Relaxed structures from a DFT study of interstitial H near the interface of amorphous Al2O3 on β-Ga2O3(-201)

They can include metastable forms and reference structures, such as a clean host or a free molecule. Learned potentials proposed many of the starting structures, and made any amorphous part.

A periodic cell (Al48Ga60HO162, charge -1), relaxed in r2SCAN:
271
Lattice="10.5862 0 0 0.3246 10.5813 0 0 0 25.3893" pbc="T T T"
Al 0.475 9.944 0.019
Ga 5.968 8.675 0.106
Ga 3.673 6.651 0.205
Ga 9.884 2.269 0.322
Ga 7.847 0.134 0.432
Ga 1.697 4.219 0.449
O 3.378 4.851 0.846
O 5.446 6.934 0.786
O 7.6 9.071 1.041
O 0.972 2.675 1.12
O 0.397 5.506 1.082
O 4.757 9.935 1.111
O 9.607 0.466 1.18
O 3.877 1.897 1.241
O 6.206 4.006 1.171
O 8.389 6.125 1.167
O 6.654 1.416 1.28
O 2.616 7.678 1.297
O 10.491 8.482 1.321
O 1.855 10.421 1.319
O 8.821 3.37 1.431
Ga 6.458 5.876 2.017
Ga 4.345 3.751 2.093
Ga 2.08 1.59 2.229
Ga 1.042 7.172 2.245
Ga 8.695 8.013 2.179
Ga 3.219 9.263 2.167
Ga 5.074 0.776 2.407
Ga 7.276 2.886 2.486
Ga 9.39 4.932 2.479
Ga 10.848 10.1 2.625
O 4.948 5.299 3.141
O 2.774 3.194 3.18
O 7.126 7.35 3.159
O 3.323 0.375 3.303
O 5.508 2.515 3.339
O 9.898 6.704 3.265
O 7.673 4.63 3.365
O 2.076 6.021 3.439
O 4.292 8.179 3.428
O 1.494 8.823 3.413
O 0.637 1.06 3.499
O 9.262 9.437 3.457
O 6.457 10.247 3.518
O 8.33 1.755 3.611
O 10.527 3.923 3.588
Ga 3.79 6.486 3.959
Ga 5.994 8.524 4.017
Ga 10.018 2.252 4.149
Ga 1.669 4.345 4.076
Ga 7.798 0.089 4.159
Ga 9.762 6.882 5.134
Ga 3.201 0.523 5.155
Ga 5.384 2.647 5.194
Ga 7.567 4.769 5.21
Ga 1.389 8.955 5.251
O 4.902 0.959 5.723
O 9.271 5.209 5.736
O 0.858 7.279 5.746
O 7.081 3.082 5.755
O 3.075 9.434 5.756
O 4.233 3.843 5.945
O 1.504 4.486 5.942
O 6.418 5.964 5.949
O 3.675 6.605 5.87
O 5.872 8.708 5.902
O 7.696 0.257 6
O 2.072 1.718 5.969
O 9.881 2.388 6
O 8.617 8.057 5.952
O 10.802 10.167 5.987
Ga 4.862 5.384 6.949
Ga 4.11 8.352 6.942
Ga 0.514 1.136 6.992
Ga 8.117 2.028 7.014
Ga 2.69 3.253 6.983
Ga 10.301 4.143 6.988
Ga 1.911 6.234 6.959
Ga 7.063 7.491 6.965
Ga 9.243 9.589 6.993
Ga 6.266 10.483 6.976
O 9.328 0.779 8.007
O 6.559 1.445 8.007
O 0.93 2.902 7.999
O 8.743 3.573 8.014
O 3.119 5.027 7.99
O 0.362 5.66 8.007
O 5.289 7.129 7.979
O 2.539 7.781 7.96
O 7.472 9.232 7.993
O 4.728 9.891 7.982
O 1.557 0.063 8.217
O 3.738 2.189 8.207
O 5.907 4.321 8.208
O 8.1 6.424 8.214
O 10.286 8.523 8.219
Ga 3.253 0.506 8.768
Ga 5.418 2.647 8.793
Ga 7.589 4.762 8.806
Ga 9.792 6.849 8.798
Ga 1.396 8.962 8.78
Ga 5.18 7.271 9.849
Ga 9.21 0.922 9.866
Ga 0.803 3.055 9.861
Ga 2.992 5.168 9.863
Ga 7.361 9.377 9.858
O 0.324 1.364 10.402
O 2.508 3.479 10.395
O 4.689 5.598 10.425
O 6.877 7.694 10.413
O 9.056 9.816 10.409
O 5.873 0.009 10.597
O 3.131 0.651 10.624
O 8.052 2.129 10.623
O 10.229 4.255 10.624
O 4.013 8.463 10.61
O 1.266 9.104 10.635
O 5.309 2.784 10.651
O 7.485 4.903 10.668
O 1.837 6.361 10.653
O 9.681 7.001 10.658
Ga 1.366 0.297 11.637
Ga 6.498 1.541 11.645
Ga 4.654 10.003 11.63
Ga 3.545 2.428 11.664
Ga 8.683 3.67 11.662
Ga 5.715 4.543 11.708
Ga 0.276 5.779 11.689
Ga 7.903 6.645 11.707
Ga 2.465 7.894 11.669
Ga 10.098 8.75 11.669
O 1.994 1.833 12.63
O 10.718 10.301 12.633
O 4.747 1.177 12.698
O 6.946 3.305 12.729
O 4.141 3.976 12.653
O 6.334 6.085 12.692
O 8.54 8.188 12.658
O 2.88 9.634 12.677
O 7.544 0.454 12.82
O 9.739 2.591 12.824
O 1.325 4.693 12.845
O 9.131 5.428 12.76
O 0.695 7.549 12.783
O 5.707 8.924 12.814
O 3.481 6.865 12.927
Ga 9.232 0.92 13.362
Ga 0.84 3.021 13.411
Ga 7.385 9.366 13.422
Ga 2.992 5.174 13.465
Ga 5.174 7.292 13.463
Al 4.686 1.203 14.508
Al 6.904 3.381 14.538
Al 2.785 9.78 14.46
Al 9.14 5.511 14.589
Al 0.566 7.658 14.606
O 4.465 10.146 14.92
O 6.315 1.752 14.967
O 8.563 3.887 15.047
O 0.194 5.981 15.096
O 1.324 0.333 15.167
O 9.105 1.008 15.193
O 0.751 3.001 15.239
O 5.692 4.531 15.196
O 2.158 8.27 15.161
O 3.556 2.314 15.305
O 2.935 5.115 15.267
O 8.016 6.698 15.291
O 5.345 7.382 15.3
O 7.277 9.504 15.254
O 9.995 8.787 15.392
Al 6.444 6.078 15.916
Al 7.301 0.701 16.134
Al 1.901 1.832 16.077
Al 4.085 3.888 16.098
Al 9.622 2.763 16.236
Al 5.562 9.06 16.16
Al 10.54 10.393 16.164
Al 1.343 5.091 16.405
Al 8.463 8.32 16.431
O 5.633 0.141 17.035
O 7.931 2.305 17.027
Al 2.341 8.289 16.975
O 0.114 1.408 17.142
O 2.575 3.914 17.239
O 10.425 4.206 17.205
O 3.952 9.039 17.248
O 8.71 10.231 17.249
O 1.514 6.736 17.341
O 6.745 8.094 17.327
O 6.952 5.259 17.377
O 1.053 9.468 17.438
O 2.623 1.031 17.567
O 5.018 3.577 17.693
O 9.305 7.205 17.684
Al 4.101 0.129 17.926
Al 6.912 3.424 18.094
Al 1.087 0.433 18.292
Al 8.238 5.922 18.368
Al 0.312 7.393 18.695
Al 3.56 4.06 18.756
Al 7.77 0.511 18.851
Al 10.187 4.089 18.948
O 8.423 4.229 18.997
O 6.602 1.893 19.144
Al 6.611 8.236 19.106
H 2.022 4.436 19.46
O 4.229 5.514 19.632
O 10.542 5.78 19.592
O 2.094 7.86 19.616
O 4.403 0.366 19.664
O 7.478 6.785 19.712
O 4.911 8.281 19.705
O 7.525 9.597 19.716
O 9.109 0.649 19.934
O 0.332 2.797 19.871
O 10.298 8.579 19.913
O 1.154 0.14 19.955
O 3.562 2.81 20.046
Al 3.601 7.099 20.09
Al 5.211 2.043 20.287
Al 1.911 3.194 20.674
Al 1.224 9.082 20.848
Al 4.401 9.653 20.782
Al 10.53 1.28 20.905
Al 9.055 9.578 20.863
O 5.864 3.687 21.009
Al 5.029 5.25 21.307
Al 0.277 5.832 21.333
Al 7.966 6.464 21.386
O 1.549 4.666 21.778
O 4.066 6.823 21.792
O 2.903 9.403 21.766
O 1.56 1.909 21.89
O 9.203 5.221 21.882
O 8.65 7.993 21.913
O 10.607 10.227 21.937
O 5.422 1.443 21.99
O 0.884 7.343 22.008
O 6.39 6.215 22.071
O 5.526 9.278 22.085
O 9.458 2.182 22.265
O 8.139 10.474 22.357
Al 6.147 0.027 22.747
Al 5.606 3.115 22.764
O 4.269 4.378 22.751
Al 5.463 7.603 22.813
Al 8.875 3.716 22.911
Al 9.26 0.618 23.211
Al 2.628 4.732 23.174
O 7.184 3.693 23.529
Al 3.101 9.396 23.546
Al 1.731 1.727 23.6
Al 0.982 7.359 23.738
Al 8.624 8.288 23.654
O 6.916 7.946 23.986
O 3.039 0.524 24.076
O 2.076 3.379 24.183
O 2.196 6.117 24.237
O 9.867 7.027 24.245
O 4.26 8.135 24.189
O 1.535 8.937 24.277
O 0.248 1.028 24.352
O 5.257 2.407 24.421
O 9.749 4.11 24.438
O 9.425 9.708 24.419
O 6.168 10.477 24.505
O 8.249 1.65 24.697
Al 4.462 0.964 25.128
Al 6.808 2.86 25.153
Al 9.584 5.644 25.298

A periodic cell (Al48Ga60HO162, net moment 1 μB), relaxed in r2SCAN:
271
Lattice="10.5862 0 0 0.3246 10.5813 0 0 0 25.3893" pbc="T T T"
Al 0.45 9.962 0.016
Ga 5.962 8.709 0.121
Ga 3.667 6.681 0.219
Ga 9.866 2.271 0.337
Ga 7.808 0.178 0.403
Ga 1.681 4.241 0.464
O 5.443 6.964 0.749
O 3.372 4.876 0.784
O 0.402 5.534 1.049
O 7.616 9.092 0.991
O 9.58 0.487 1.14
O 0.974 2.668 1.057
O 8.392 6.155 1.135
O 4.762 9.981 1.082
O 6.65 1.468 1.242
O 3.875 1.934 1.236
O 6.189 4.053 1.164
O 2.595 7.725 1.258
O 10.483 8.516 1.277
O 1.838 10.449 1.292
O 8.769 3.408 1.35
Ga 6.438 5.905 2.012
Ga 4.331 3.784 2.082
Ga 2.068 1.615 2.232
Ga 1.033 7.208 2.239
Ga 8.684 8.042 2.173
Ga 3.206 9.294 2.165
Ga 5.057 0.809 2.427
Ga 7.258 2.915 2.492
Ga 9.364 4.967 2.465
Ga 10.835 10.128 2.619
O 2.741 3.239 3.129
O 4.923 5.332 3.109
O 7.109 7.379 3.122
O 9.89 6.732 3.243
O 3.307 0.394 3.291
O 5.497 2.534 3.333
O 7.664 4.648 3.353
O 2.067 6.045 3.41
O 4.283 8.198 3.401
O 1.483 8.846 3.393
O 9.25 9.464 3.428
O 0.617 1.092 3.469
O 10.512 3.934 3.535
O 6.456 10.26 3.489
O 8.328 1.772 3.578
Ga 3.776 6.509 3.968
Ga 5.982 8.542 4.019
Ga 1.646 4.377 4.07
Ga 7.789 0.111 4.159
Ga 10.005 2.277 4.158
Ga 9.756 6.878 5.129
Ga 3.195 0.513 5.161
Ga 5.38 2.641 5.202
Ga 7.565 4.763 5.213
Ga 1.381 8.949 5.244
O 4.901 0.947 5.716
O 7.082 3.072 5.749
O 9.274 5.198 5.724
O 0.855 7.271 5.736
O 3.07 9.421 5.748
O 4.222 3.835 5.941
O 1.489 4.482 5.936
O 6.409 5.956 5.944
O 3.664 6.602 5.873
O 8.608 8.051 5.945
O 5.863 8.705 5.902
O 7.689 0.255 5.999
O 2.061 1.708 5.964
O 9.872 2.385 6.003
O 10.793 10.16 5.979
Ga 4.855 5.372 6.945
Ga 0.507 1.124 6.988
Ga 8.107 2.018 7.023
Ga 2.68 3.242 6.975
Ga 10.29 4.135 6.998
Ga 1.899 6.226 6.966
Ga 7.056 7.479 6.96
Ga 4.098 8.342 6.952
Ga 9.237 9.577 6.988
Ga 6.256 10.472 6.983
O 9.321 0.762 8.012
O 6.551 1.431 8.019
O 0.921 2.885 8.004
O 8.735 3.559 8.027
O 3.108 5.006 7.993
O 0.354 5.649 8.017
O 5.282 7.11 7.983
O 2.531 7.767 7.972
O 7.464 9.216 7.999
O 4.717 9.878 7.993
O 1.538 0.056 8.235
O 3.72 2.181 8.221
O 5.89 4.312 8.224
O 8.083 6.415 8.229
O 10.267 8.515 8.238
Ga 3.24 0.493 8.773
Ga 5.404 2.634 8.796
Ga 7.578 4.749 8.814
Ga 9.78 6.834 8.805
Ga 1.383 8.948 8.784
Ga 5.181 7.22 9.846
Ga 9.206 0.878 9.863
Ga 0.796 3.01 9.862
Ga 2.991 5.114 9.858
Ga 7.358 9.33 9.86
O 0.309 1.329 10.445
O 2.494 3.437 10.436
O 4.676 5.558 10.462
O 6.865 7.657 10.454
O 9.043 9.782 10.451
O 3.125 0.609 10.647
O 10.223 4.203 10.649
O 4.017 8.401 10.642
O 6.194 10.536 10.631
O 8.056 2.072 10.667
O 5.3 2.743 10.671
O 7.477 4.862 10.693
O 1.839 6.291 10.688
O 9.673 6.953 10.684
O 1.265 9.061 10.658
Ga 1.363 0.244 11.646
Ga 6.482 1.496 11.644
Ga 4.65 9.948 11.628
Ga 3.533 2.373 11.678
Ga 8.679 3.624 11.668
Ga 5.706 4.492 11.717
Ga 0.271 5.715 11.694
Ga 7.9 6.592 11.724
Ga 2.466 7.829 11.663
Ga 10.095 8.697 11.678
O 4.734 1.141 12.741
O 1.998 1.759 12.687
O 4.141 3.91 12.697
O 6.336 6.023 12.741
O 8.539 8.132 12.691
O 2.895 9.573 12.696
O 10.721 10.246 12.676
O 6.938 3.255 12.756
O 9.122 5.366 12.806
O 0.702 7.484 12.789
O 7.501 0.422 12.868
O 9.717 2.567 12.883
O 1.29 4.63 12.901
O 5.68 8.888 12.871
O 3.458 6.813 12.982
Ga 9.207 0.879 13.317
Ga 0.838 2.945 13.448
Ga 7.375 9.314 13.414
Ga 2.972 5.106 13.459
Ga 5.164 7.234 13.464
Al 4.663 1.186 14.535
Al 6.884 3.325 14.54
Al 2.85 9.671 14.456
Al 9.144 5.422 14.621
Al 0.586 7.573 14.584
O 6.301 1.709 15.046
O 4.499 10.116 14.994
O 0.192 5.921 15.149
O 1.358 0.16 15.229
O 9.085 0.921 15.182
O 8.529 3.805 15.152
O 5.659 4.465 15.219
O 2.178 8.19 15.18
O 0.72 2.805 15.287
O 2.875 4.98 15.274
O 8.015 6.62 15.328
O 5.344 7.341 15.328
O 9.99 8.706 15.322
O 7.301 9.459 15.283
O 3.507 2.219 15.441
Al 6.42 6.007 15.89
Al 10.609 10.289 16.024
Al 7.371 0.606 16.086
Al 4.043 3.833 16.113
Al 1.799 1.633 16.167
Al 5.591 9.01 16.179
Al 9.652 2.642 16.272
Al 8.483 8.245 16.385
Al 1.372 5.109 16.454
Al 2.342 8.29 16.983
O 5.738 0.08 17.174
O 0.071 1.204 17.175
O 7.952 2.138 17.175
O 10.482 4.121 17.211
O 3.943 9.057 17.272
O 8.821 10.135 17.293
O 6.893 5.244 17.404
O 1.565 6.721 17.359
O 6.773 8.069 17.352
O 2.629 4.127 17.451
O 0.877 9.249 17.451
O 2.702 1.111 17.679
O 5.079 3.513 17.683
O 9.318 7.168 17.671
Al 4.152 0.096 17.972
Al 6.944 3.427 18.108
Al 8.172 5.972 18.348
H 2.128 0.976 18.481
Al 0.343 7.46 18.585
Al 10.719 10.469 18.599
Al 7.641 0.638 18.736
Al 3.8 4.142 18.728
Al 10.197 4.168 18.932
O 8.442 4.288 18.982
Al 6.633 8.321 19.107
O 6.574 1.992 19.24
O 4.156 5.604 19.647
O 10.67 5.837 19.55
O 2.078 7.957 19.614
O 4.366 0.484 19.704
O 9.177 0.769 19.666
O 7.495 6.864 19.715
O 4.92 8.396 19.692
O 10.288 8.84 19.725
O 7.528 9.713 19.703
O 1.088 0.238 19.79
O 0.435 2.984 19.919
O 3.468 2.99 20.03
Al 3.598 7.223 20.084
Al 5.164 2.132 20.328
Al 1.927 3.152 20.845
Al 1.259 9.189 20.831
Al 4.418 9.748 20.812
Al 10.558 1.38 20.883
Al 8.978 9.647 20.9
O 5.787 3.78 20.996
Al 5.005 5.355 21.345
Al 0.315 5.881 21.295
Al 7.974 6.531 21.389
O 1.662 4.741 21.682
O 9.232 5.288 21.823
O 4.077 6.934 21.771
O 2.898 9.509 21.752
O 10.557 10.316 21.822
O 1.565 1.855 21.934
O 0.844 7.438 21.939
O 8.654 8.083 21.894
O 5.361 1.537 22.009
O 6.393 6.295 22.059
O 5.559 9.364 22.077
O 9.469 2.254 22.18
O 7.8 0.062 22.252
Al 6.148 0.133 22.749
Al 5.597 3.202 22.798
O 4.28 4.483 22.789
Al 5.475 7.693 22.826
Al 8.881 3.778 22.885
Al 9.243 0.706 23.202
Al 2.637 4.81 23.197
O 7.194 3.756 23.498
Al 3.102 9.463 23.561
Al 1.735 1.756 23.674
Al 0.967 7.43 23.693
Al 8.625 8.3 23.68
O 6.916 7.996 23.968
O 3.062 0.581 24.09
O 2.047 3.442 24.139
O 2.181 6.21 24.172
O 9.864 7.056 24.203
O 4.267 8.216 24.164
O 1.511 9.008 24.22
O 0.225 1.057 24.313
O 9.412 9.756 24.338
O 5.28 2.467 24.427
O 9.766 4.175 24.374
O 6.211 10.538 24.494
O 8.255 1.689 24.633
Al 4.499 1.01 25.156
Al 6.837 2.925 25.172
Al 9.592 5.675 25.282

A periodic cell (Al48Ga60HO162, net moment 1 μB), relaxed in r2SCAN:
271
Lattice="10.5862 0 0 0.3246 10.5813 0 0 0 25.3893" pbc="T T T"
Al 0.44 9.958 0.015
Ga 5.951 8.709 0.121
Ga 3.659 6.678 0.222
Ga 9.853 2.271 0.339
Ga 7.795 0.18 0.413
Ga 1.668 4.236 0.456
O 5.434 6.964 0.747
O 3.361 4.871 0.773
O 0.39 5.529 1.047
O 7.611 9.088 0.982
O 9.571 0.484 1.135
O 0.963 2.663 1.051
O 8.379 6.153 1.139
O 4.748 9.979 1.079
O 6.639 1.47 1.245
O 3.86 1.929 1.235
O 6.176 4.051 1.168
O 8.756 3.408 1.349
O 2.583 7.723 1.253
O 10.475 8.512 1.272
O 1.827 10.447 1.287
Ga 6.429 5.905 2.014
Ga 4.32 3.785 2.082
Ga 2.059 1.614 2.231
Ga 1.025 7.205 2.24
Ga 8.676 8.039 2.174
Ga 3.195 9.291 2.165
Ga 5.045 0.81 2.428
Ga 7.248 2.916 2.499
Ga 9.355 4.966 2.47
Ga 10.828 10.126 2.618
O 2.731 3.239 3.125
O 4.912 5.333 3.106
O 7.1 7.38 3.12
O 9.883 6.731 3.243
O 3.298 0.392 3.291
O 5.487 2.534 3.334
O 7.656 4.647 3.356
O 2.061 6.044 3.408
O 4.275 8.196 3.398
O 1.476 8.845 3.391
O 9.241 9.465 3.422
O 0.608 1.091 3.464
O 10.506 3.931 3.534
O 6.449 10.259 3.483
O 8.322 1.77 3.576
Ga 3.768 6.509 3.971
Ga 5.973 8.542 4.02
Ga 1.639 4.376 4.072
Ga 7.781 0.11 4.16
Ga 9.999 2.275 4.16
Ga 9.756 6.876 5.132
Ga 3.194 0.513 5.163
Ga 5.378 2.641 5.205
Ga 7.564 4.762 5.218
Ga 1.38 8.949 5.245
O 4.901 0.944 5.713
O 7.082 3.069 5.747
O 9.275 5.195 5.724
O 0.856 7.269 5.735
O 3.07 9.418 5.746
O 4.221 3.837 5.941
O 1.488 4.482 5.937
O 6.408 5.958 5.943
O 3.663 6.603 5.874
O 8.608 8.051 5.945
O 5.862 8.706 5.902
O 7.688 0.253 5.999
O 2.059 1.709 5.962
O 9.871 2.384 6.004
O 10.792 10.161 5.978
Ga 4.856 5.373 6.947
Ga 0.507 1.124 6.99
Ga 8.108 2.018 7.024
Ga 2.68 3.243 6.977
Ga 10.291 4.135 7.002
Ga 1.9 6.227 6.969
Ga 7.058 7.479 6.962
Ga 4.099 8.343 6.953
Ga 9.238 9.576 6.989
Ga 6.257 10.472 6.985
O 9.323 0.761 8.012
O 6.552 1.431 8.017
O 0.923 2.886 8.006
O 8.735 3.559 8.027
O 3.111 5.008 7.993
O 0.355 5.65 8.018
O 5.285 7.112 7.983
O 2.532 7.768 7.973
O 7.467 9.216 7.999
O 4.718 9.879 7.99
O 1.542 0.055 8.231
O 3.724 2.18 8.216
O 5.896 4.312 8.22
O 8.087 6.414 8.229
O 10.271 8.514 8.238
Ga 3.243 0.494 8.773
Ga 5.407 2.635 8.795
Ga 7.581 4.749 8.818
Ga 9.783 6.834 8.811
Ga 1.386 8.949 8.787
Ga 5.191 7.222 9.848
Ga 9.216 0.877 9.865
Ga 0.805 3.009 9.868
Ga 3.001 5.116 9.861
Ga 7.368 9.331 9.862
O 0.32 1.326 10.441
O 2.505 3.437 10.43
O 9.055 9.78 10.449
O 4.689 5.559 10.456
O 6.876 7.657 10.453
O 3.134 0.61 10.644
O 4.028 8.404 10.641
O 6.202 10.539 10.623
O 8.071 2.072 10.672
O 5.312 2.746 10.667
O 10.232 4.204 10.65
O 7.488 4.862 10.696
O 1.848 6.29 10.692
O 9.682 6.953 10.688
O 1.275 9.062 10.66
Ga 1.373 0.246 11.65
Ga 6.49 1.497 11.641
Ga 4.661 9.953 11.627
Ga 3.542 2.377 11.678
Ga 8.694 3.624 11.677
Ga 5.719 4.496 11.717
Ga 0.283 5.71 11.702
Ga 7.911 6.595 11.727
Ga 2.477 7.832 11.664
Ga 10.104 8.697 11.682
O 4.748 1.143 12.73
O 2.008 1.761 12.68
O 4.152 3.918 12.685
O 6.345 6.029 12.738
O 8.547 8.136 12.696
O 2.913 9.578 12.697
O 10.729 10.248 12.675
O 6.952 3.257 12.756
O 9.134 5.366 12.808
O 0.714 7.483 12.789
O 7.508 0.419 12.861
O 9.74 2.568 12.892
O 1.301 4.621 12.91
O 5.693 8.894 12.872
O 3.47 6.815 12.976
Ga 9.211 0.883 13.31
Ga 7.385 9.318 13.428
Ga 0.862 2.934 13.482
Ga 2.984 5.107 13.458
Ga 5.174 7.24 13.463
Al 4.679 1.205 14.525
Al 6.901 3.325 14.542
Al 2.878 9.688 14.459
Al 9.16 5.418 14.625
Al 0.604 7.576 14.582
O 6.321 1.706 15.041
O 4.528 10.134 15.004
O 0.206 5.926 15.149
O 1.377 0.177 15.214
O 9.085 0.903 15.176
O 8.547 3.801 15.152
O 5.677 4.472 15.207
O 2.194 8.206 15.173
O 0.749 2.794 15.318
O 2.894 5.011 15.273
O 8.03 6.621 15.325
O 5.361 7.351 15.322
O 10.005 8.711 15.316
O 7.322 9.465 15.302
O 3.532 2.269 15.37
Al 6.429 6.012 15.881
Al 10.661 10.3 15.976
Al 7.386 0.615 16.091
Al 4.053 3.843 16.098
Al 1.859 1.621 16.226
Al 5.597 9.016 16.202
Al 9.672 2.632 16.28
Al 1.386 5.111 16.449
Al 8.496 8.238 16.376
Al 2.361 8.305 16.973
O 5.784 0.086 17.233
O 10.611 1.183 17.169
O 7.941 2.139 17.174
O 10.48 4.131 17.209
O 3.972 9.045 17.273
O 8.843 10.124 17.349
O 2.627 4.135 17.439
O 6.894 5.247 17.395
O 1.586 6.729 17.356
O 6.784 8.06 17.352
O 0.873 9.233 17.45
O 2.72 1.104 17.65
O 5.079 3.525 17.674
O 9.325 7.166 17.666
Al 4.111 0.162 17.947
Al 6.934 3.429 18.101
Al 8.165 5.979 18.341
Al 10.559 10.436 18.516
Al 0.353 7.465 18.559
Al 7.547 0.62 18.731
Al 3.787 4.12 18.718
Al 10.182 4.182 18.921
O 8.431 4.295 18.983
H 1.757 0.641 19.128
Al 6.608 8.31 19.1
O 6.546 2.009 19.249
O 10.663 5.845 19.548
O 2.056 7.943 19.637
O 1.031 0.271 19.703
O 4.357 0.474 19.719
O 9.119 0.76 19.677
O 4.138 5.583 19.65
O 7.488 6.865 19.71
O 4.905 8.366 19.702
O 10.28 8.851 19.72
O 7.489 9.7 19.722
O 0.395 2.991 19.925
O 3.448 2.99 20.043
Al 3.583 7.2 20.08
Al 5.137 2.123 20.339
Al 1.901 3.158 20.837
Al 4.406 9.726 20.799
Al 10.467 1.43 20.882
Al 1.207 9.081 20.886
Al 8.948 9.658 20.892
O 5.771 3.772 21.013
Al 4.985 5.344 21.347
Al 0.29 5.877 21.293
Al 7.954 6.535 21.383
O 1.637 4.743 21.682
O 2.862 9.507 21.731
O 9.211 5.291 21.825
O 4.048 6.922 21.775
O 10.561 10.328 21.777
O 1.521 1.846 21.906
O 0.813 7.445 21.947
O 8.645 8.085 21.89
O 5.349 1.533 22.021
O 6.373 6.295 22.051
O 5.525 9.359 22.087
O 9.422 2.259 22.186
O 7.787 0.054 22.259
Al 6.129 0.125 22.751
Al 5.578 3.199 22.806
O 4.263 4.482 22.798
Al 5.452 7.683 22.827
Al 8.85 3.789 22.893
Al 9.221 0.705 23.214
Al 2.619 4.807 23.195
O 7.171 3.762 23.514
Al 3.089 9.458 23.547
Al 1.715 1.748 23.651
Al 0.945 7.423 23.712
Al 8.607 8.297 23.678
O 6.898 7.993 23.963
O 3.045 0.577 24.073
O 2.027 3.431 24.125
O 2.153 6.201 24.171
O 9.843 7.049 24.203
O 4.243 8.206 24.16
O 1.497 9.007 24.209
O 0.208 1.055 24.301
O 9.41 9.748 24.326
O 5.262 2.462 24.434
O 9.75 4.173 24.372
O 6.194 10.534 24.495
O 8.239 1.682 24.634
Al 4.478 1.004 25.154
Al 6.816 2.922 25.182
Al 9.576 5.668 25.287
